Relaxed structures: Au2AgZn

One point defect at a time was put into Au2AgZn: Au-on-Zn antisite; Ag-on-Au antisite; N interstitial. The perfect cell has 32 atoms. Its lattice was held, and the atoms relaxed.

Au2AgZn (P4/mmm), relaxed in PBEsol:
{"group": "P4/mmm", "cell": {"a": 2.993, "c": 7.17}, "sites": [["Ag", "1a", 0, 0, 0], ["Au", "2h", 0.5, 0.5, 0.2711], ["Zn", "1b", 0, 0, 0.5]]}

A neutral Au-on-Zn antisite in Au2AgZn (P4/mmm), 32-atom cell, relaxed in r2SCAN:
{"group": "I4/mmm", "cell": {"a": 8.549, "c": 14.462}, "sites": [["Ag", "4d", 0, 0.5, 0.25], ["Ag", "4e", 0, 0, 0.249], ["Ag", "8f", 0.25, 0.25, 0.25], ["Au", "2a", 0, 0, 0], ["Au", "16n", 0, 0.2478, 0.3876], ["Au", "16n", 0, 0.2586, 0.118], ["Zn", "2b", 0, 0, 0.5], ["Zn", "4c", 0, 0.5, 0], ["Zn", "8h", 0.2451, 0.2451, 0]]}

A neutral Au-on-Zn antisite in Au2AgZn (P4/mmm), 32-atom cell, relaxed in PBEsol:
{"group": "I4/mmm", "cell": {"a": 8.465, "c": 14.339}, "sites": [["Ag", "4d", 0, 0.5, 0.25], ["Ag", "4e", 0, 0, 0.2492], ["Ag", "8f", 0.25, 0.25, 0.25], ["Au", "2a", 0, 0, 0], ["Au", "16n", 0, 0.248, 0.3865], ["Au", "16n", 0, 0.2578, 0.1187], ["Zn", "2b", 0, 0, 0.5], ["Zn", "4c", 0, 0.5, 0], ["Zn", "8h", 0.2453, 0.2453, 0]]}

A neutral Ag-on-Au antisite in Au2AgZn (P4/mmm), 32-atom cell, relaxed in r2SCAN:
{"group": "I4mm", "cell": {"a": 8.549, "c": 14.462}, "sites": [["Ag", "2a", 0, 0, 0.1326], ["Ag", "8d", 0, 0.2483, 0.5001], ["Ag", "8d", 0, 0.2516, 0], ["Au", "2a", 0, 0, 0.3598], ["Au", "2a", 0, 0, 0.6368], ["Au", "2a", 0, 0, 0.8654], ["Au", "4b", 0, 0.5, 0.1367], ["Au", "4b", 0, 0.5, 0.3636], ["Au", "8c", 0.248, 0.248, 0.1368], ["Au", "8c", 0.2496, 0.2496, 0.8639], ["Zn", "8d", 0, 0.2492, 0.7499], ["Zn", "8d", 0, 0.2514, 0.2505]]}

A neutral Ag-on-Au antisite in Au2AgZn (P4/mmm), 32-atom cell, relaxed in PBEsol:
{"group": "I4mm", "cell": {"a": 8.465, "c": 14.339}, "sites": [["Ag", "2a", 0, 0, 0.1325], ["Ag", "8d", 0, 0.249, 0.5001], ["Ag", "8d", 0, 0.2512, 0], ["Au", "2a", 0, 0, 0.3619], ["Au", "2a", 0, 0, 0.6357], ["Au", "2a", 0, 0, 0.866], ["Au", "4b", 0, 0.5, 0.1358], ["Au", "4b", 0, 0.5, 0.3643], ["Au", "8c", 0.2485, 0.2485, 0.1358], ["Au", "8c", 0.2498, 0.2498, 0.8647], ["Zn", "8d", 0, 0.2492, 0.75], ["Zn", "8d", 0, 0.2506, 0.2503]]}

A neutral N interstitial in Au2AgZn (P4/mmm), 32-atom cell, relaxed in r2SCAN:
{"group": "I4/mmm", "cell": {"a": 8.549, "c": 14.462}, "sites": [["Ag", "16n", 0, 0.2681, 0.2455], ["Au", "4e", 0, 0, 0.1255], ["Au", "4e", 0, 0, 0.3453], ["Au", "8g", 0, 0.5, 0.1035], ["Au", "16m", 0.2497, 0.2497, 0.3866], ["N", "2b", 0, 0, 0.5], ["Zn", "8i", 0, 0.2365, 0], ["Zn", "8j", 0, 0.2396, 0.5]]}

A neutral N interstitial in Au2AgZn (P4/mmm), 32-atom cell, relaxed in PBEsol:
{"group": "I4/mmm", "cell": {"a": 8.465, "c": 14.339}, "sites": [["Ag", "16n", 0, 0.2677, 0.2457], ["Au", "4e", 0, 0, 0.1267], ["Au", "4e", 0, 0, 0.347], ["Au", "8g", 0, 0.5, 0.1041], ["Au", "16m", 0.2493, 0.2493, 0.3856], ["N", "2b", 0, 0, 0.5], ["Zn", "8i", 0, 0.2358, 0], ["Zn", "8j", 0, 0.241, 0.5]]}
